Relaxed crystal structures

CrO (R-3m), relaxed in r2SCAN:
{"group": "R-3m", "cell": {"a": 2.965, "c": 17.841}, "sites": [["Cr", "3a", 0, 0, 0], ["Cr", "3b", 0, 0, 0.5], ["O", "6c", 0, 0, 0.1097]]}

NaCr2O3 (R-3m), relaxed in r2SCAN:
{"group": "R-3m", "cell": {"a": 2.966, "c": 49.677}, "sites": [["Cr", "3a", 0, 0, 0], ["Cr", "3b", 0, 0, 0.5], ["Cr", "6c", 0, 0, 0.2734], ["Na", "6c", 0, 0, 0.1133], ["O", "6c", 0, 0, 0.0394], ["O", "6c", 0, 0, 0.4145], ["O", "6c", 0, 0, 0.1879]]}

CrNbO2 (P-6m2), relaxed in r2SCAN:
{"group": "P-6m2", "cell": {"a": 2.942, "c": 6.488}, "sites": [["Cr", "1a", 0, 0, 0], ["Nb", "1d", "1/3", "2/3", 0.5], ["O", "2g", 0, 0, 0.3036]]}

CrVO2 (R-3m), relaxed in r2SCAN:
{"group": "R-3m", "cell": {"a": 2.956, "c": 18.158}, "sites": [["Cr", "3a", 0, 0, 0], ["V", "3b", 0, 0, 0.5], ["O", "6c", 0, 0, 0.1074]]}

Cr2TiO8 (C2/m), no spin, relaxed in r2SCAN:
{"group": "C2/m", "cell": {"a": 9.326, "b": 5.452, "c": 6.055, "beta": 91.5}, "sites": [["Cr", "4i", 0.3183, 0, 0.7284], ["Ti", "2a", 0, 0, 0], ["O", "4i", 0.1428, 0, 0.7719], ["O", "4i", 0.3416, 0, 0.4733], ["O", "8j", 0.1078, 0.2506, 0.1581]]}

LiCr3O8 (C2/m), relaxed in r2SCAN:
{"group": "C2/m", "cell": {"a": 8.289, "b": 5.445, "c": 6.202, "beta": 88.85}, "sites": [["Cr", "2a", 0, 0, 0], ["Li", "2c", 0, 0, 0.5], ["Cr", "4i", 0.3564, 0, 0.2425], ["O", "4i", 0.2306, 0, 0.0429], ["O", "4i", 0.2583, 0, 0.4636], ["O", "8j", 0.4723, 0.2546, 0.2289]]}

CuCr3O8 (C2/m), relaxed in r2SCAN:
{"group": "C2/m", "cell": {"a": 8.151, "b": 5.489, "c": 6.294, "beta": 87.08}, "sites": [["Cr", "2a", 0, 0, 0], ["Cu", "2c", 0, 0, 0.5], ["Cr", "4i", 0.353, 0, 0.2368], ["O", "4i", 0.2336, 0, 0.0348], ["O", "4i", 0.2376, 0, 0.4526], ["O", "8j", 0.4702, 0.2557, 0.2293]]}

PdCr3O8 (C2/m), relaxed in r2SCAN:
{"group": "C2/m", "cell": {"a": 8.334, "b": 5.534, "c": 6.367, "beta": 88.7}, "sites": [["Cr", "2a", 0, 0, 0], ["Pd", "2c", 0, 0, 0.5], ["Cr", "4i", 0.3562, 0, 0.236], ["O", "4i", 0.2284, 0, 0.0429], ["O", "4i", 0.2574, 0, 0.4566], ["O", "8j", 0.4709, 0.2561, 0.2244]]}

LiCr3O8 (R3), relaxed in r2SCAN:
{"group": "R3", "cell": {"a": 4.905, "c": 21.475}, "sites": [["Cr", "3a", 0, 0, 0.3333], ["Li", "3a", 0, 0, 0.6675], ["Cr", "3a", 0, 0, 0.0802], ["Cr", "3a", 0, 0, 0.9203], ["O", "3a", 0, 0, 0.1528], ["O", "3a", 0, 0, 0.8475], ["O", "9b", 0.3117, 0.3327, 0.0532], ["O", "9b", 0.0194, 0.332, 0.9472]]}

Cr3O8 (P-3), relaxed in r2SCAN:
{"group": "P-3", "cell": {"a": 5.177, "c": 6.584}, "sites": [["Cr", "1a", 0, 0, 0], ["Cr", "2d", "1/3", "2/3", 0.2482], ["O", "2d", "1/3", "2/3", 0.486], ["O", "6g", 0.2463, 0.3283, 0.1646]]}

KCr2O3 (R-3m), relaxed in r2SCAN:
{"group": "R-3m", "cell": {"a": 3.019, "c": 53.598}, "sites": [["Cr", "3a", 0, 0, 0], ["Cr", "3b", 0, 0, 0.5], ["Cr", "6c", 0, 0, 0.2783], ["K", "6c", 0, 0, 0.1109], ["O", "6c", 0, 0, 0.0365], ["O", "6c", 0, 0, 0.4076], ["O", "6c", 0, 0, 0.1859]]}
